Relaxed crystal structures

HfS2Br2 (C2/m), relaxed in r2SCAN+rVV10:
{"group": "C2/m", "cell": {"a": 6.673, "b": 12, "c": 6.915, "beta": 110.83}, "sites": [["Hf", "4g", 0, 0.1398, 0], ["S", "4i", 0.1341, 0, 0.308], ["S", "4i", 0.3134, 0, 0.1175], ["Br", "8j", 0.2326, 0.208, 0.7566]]}

HfBr4 (P2/c), relaxed in r2SCAN+rVV10:
{"group": "P2/c", "cell": {"a": 6.651, "b": 7.74, "c": 6.51, "beta": 108.69}, "sites": [["Hf", "2e", 0, 0.1603, 0.25], ["Br", "4g", 0.2326, 0.112, 0.9951], ["Br", "4g", 0.2557, 0.3656, 0.4831]]}

S2Br2 (Aea2), relaxed in r2SCAN+rVV10:
{"group": "Aea2", "cell": {"a": 6.71, "b": 13.716, "c": 5.248}, "sites": [["S", "8b", 0.0765, 0.0595, 0], ["Br", "8b", 0.955, 0.1609, 0.3051]]}

SBr4 (I-43m), relaxed in r2SCAN+rVV10:
{"group": "I-43m", "cell": {"a": 10.554}, "sites": [["S", "8c", 0.1421, 0.1421, 0.1421], ["Br", "8c", 0.8762, 0.8762, 0.8762], ["Br", "24g", 0.1278, 0.1278, 0.358]]}

SBr2 (Fdd2), relaxed in r2SCAN+rVV10:
{"group": "Fdd2", "cell": {"a": 22.225, "b": 3.929, "c": 8.649}, "sites": [["S", "8a", 0, 0, 0], ["Br", "16b", 0.0714, 0.1758, 0.1564]]}

SBr2 (I-42d), relaxed in r2SCAN+rVV10:
{"group": "I-42d", "cell": {"a": 7.817, "c": 11.787}, "sites": [["S", "8d", 0.562, 0.25, 0.125], ["Br", "16e", 0.7351, 0.0502, 0.0594]]}

(SBr3)(BBr4) (Pc), relaxed in r2SCAN+rVV10:
{"group": "Pc", "cell": {"a": 6.252, "b": 6.077, "c": 14.596, "beta": 96.05}, "sites": [["B", "2a", 0, 0.2359, 0], ["S", "2a", 0.3017, 0.4468, 0.1816], ["Br", "2a", 0.301, 0.128, -0.0034], ["Br", "2a", 0.9959, 0.5676, 0.0024], ["Br", "2a", 0.8722, 0.1173, 0.1117], ["Br", "2a", 0.8134, 0.1341, 0.8827], ["Br", "2a", 0.5446, 0.673, 0.139], ["Br", "2a", 0.0982, 0.6491, 0.2669], ["Br", "2a", 0.4823, 0.2429, 0.2894]]}

IrSBr5 (P-1), relaxed in r2SCAN+rVV10:
{"group": "P-1", "cell": {"a": 8.496, "b": 8.668, "c": 6.284, "alpha": 96.56, "beta": 116.98, "gamma": 90.11}, "sites": [["Ir", "2i", 1.002, 0.1153, 0.771], ["S", "2i", 0.8668, 0.3146, 0.8534], ["Br", "2i", 0.1908, 0.0966, 0.2116], ["Br", "2i", 0.824, 0.1002, 0.3269], ["Br", "2i", 0.2333, 0.3097, 0.8099], ["Br", "2i", 0.81, 0.4776, 0.5739], ["Br", "2i", 0.5869, 0.2568, 0.7788]]}

RhSBr5 (P-1), relaxed in r2SCAN+rVV10:
{"group": "P-1", "cell": {"a": 8.414, "b": 8.641, "c": 6.297, "alpha": 95.84, "beta": 117.56, "gamma": 90.76}, "sites": [["Rh", "2i", 0.0043, 0.1134, 0.7696], ["S", "2i", 0.8688, 0.3179, 0.8487], ["Br", "2i", 0.1944, 0.0966, 0.2132], ["Br", "2i", 0.8225, 0.0995, 0.3264], ["Br", "2i", 0.2388, 0.3127, 0.8179], ["Br", "2i", 0.8092, 0.4766, 0.5636], ["Br", "2i", 0.59, 0.2615, 0.7848]]}

RuS2Br6 (C2/c), relaxed in r2SCAN+rVV10:
{"group": "C2/c", "cell": {"a": 17.38, "b": 10.192, "c": 6.181, "beta": 106.23}, "sites": [["Ru", "4e", 0, 0.1055, 0.25], ["S", "8f", 0.9259, 0.2609, 0.3344], ["Br", "8f", 0.0844, 0.0865, 0.6544], ["Br", "8f", 0.7991, 0.1985, 0.2927], ["Br", "8f", 0.8985, 0.4149, 0.045]]}

IrSBr5 (P-1), relaxed in r2SCAN+rVV10:
{"group": "P-1", "cell": {"a": 7.208, "b": 9.005, "c": 6.285, "alpha": 90.29, "beta": 85.23, "gamma": 94.93}, "sites": [["Ir", "2i", 0.9533, 0.1041, 0.7582], ["S", "2i", 0.7086, 0.1988, 0.926], ["Br", "2i", 0.1548, 0.1449, 0.0615], ["Br", "2i", 0.7818, 0.0299, 0.4387], ["Br", "2i", 0.0806, 0.3402, 0.5873], ["Br", "2i", 0.7923, 0.4026, 0.1162], ["Br", "2i", 0.543, 0.3045, 0.6914]]}

OsS2Br6 (C2/c), relaxed in r2SCAN+rVV10:
{"group": "C2/c", "cell": {"a": 17.448, "b": 10.274, "c": 6.152, "beta": 106.07}, "sites": [["Os", "4e", 0, 0.107, 0.25], ["S", "8f", 0.9259, 0.2613, 0.331], ["Br", "8f", 0.0841, 0.0847, 0.6546], ["Br", "8f", 0.7991, 0.1971, 0.2907], ["Br", "8f", 0.8976, 0.4138, 0.0325]]}

IrSBr5 (P-1), relaxed in r2SCAN+rVV10:
{"group": "P-1", "cell": {"a": 6.342, "b": 10.698, "c": 6.232, "alpha": 94.33, "beta": 101.11, "gamma": 108.12}, "sites": [["Ir", "2i", 0.0916, 0.1009, 0.7849], ["S", "2i", 0.0476, 0.2749, 0.951], ["Br", "2i", 0.2804, 1.0419, 0.132], ["Br", "2i", 0.8899, 0.1171, 0.4073], ["Br", "2i", 0.4635, 0.2242, 0.7148], ["Br", "2i", 0.3645, 0.3902, 0.2014], ["Br", "2i", 0.0408, 0.4281, 0.7138]]}

IrSBr5 (P-1), relaxed in LDA:
{"group": "P-1", "cell": {"a": 6.088, "b": 10.477, "c": 6.122, "alpha": 94, "beta": 101.15, "gamma": 108.13}, "sites": [["Ir", "2i", 0.0933, 0.1013, 0.7833], ["S", "2i", 0.0488, 0.2777, 0.9504], ["Br", "2i", 0.2879, 0.0424, 0.1332], ["Br", "2i", 0.8896, 0.1195, 0.4031], ["Br", "2i", 0.4752, 0.2261, 0.7082], ["Br", "2i", 0.3847, 0.3948, 0.1939], ["Br", "2i", 0.0297, 0.4329, 0.6966]]}

IrSBr5 (Cc), relaxed in r2SCAN+rVV10:
{"group": "Cc", "cell": {"a": 8.283, "b": 17.296, "c": 6.257, "beta": 108.68}, "sites": [["Ir", "4a", 0, 0.0567, 0], ["S", "4a", 0.8567, 0.1534, 0.0899], ["Br", "4a", 0.1847, 0.0493, 0.4037], ["Br", "4a", 0.8261, 0.0494, 0.5942], ["Br", "4a", 0.1949, 0.151, 0.9133], ["Br", "4a", 0.7983, 0.243, 0.8089], ["Br", "4a", 0.5806, 0.1242, 0.0357]]}

IrSBr5 (C2), relaxed in r2SCAN+rVV10:
{"group": "C2", "cell": {"a": 15.393, "b": 8.953, "c": 6.348, "beta": 92.52}, "sites": [["Ir", "2a", 0, 0.107, 0], ["Ir", "2b", 0, 0.8918, 0.5], ["S", "4c", 0.922, 0.2907, 0.1553], ["Br", "4c", 0.0921, 0.0888, 0.3361], ["Br", "4c", 0.0874, 0.8983, 0.8413], ["Br", "4c", 0.1055, 0.6947, 0.415], ["Br", "4c", 0.7839, 0.2346, 0.2221], ["Br", "4c", 0.8957, 0.4672, 0.9052]]}
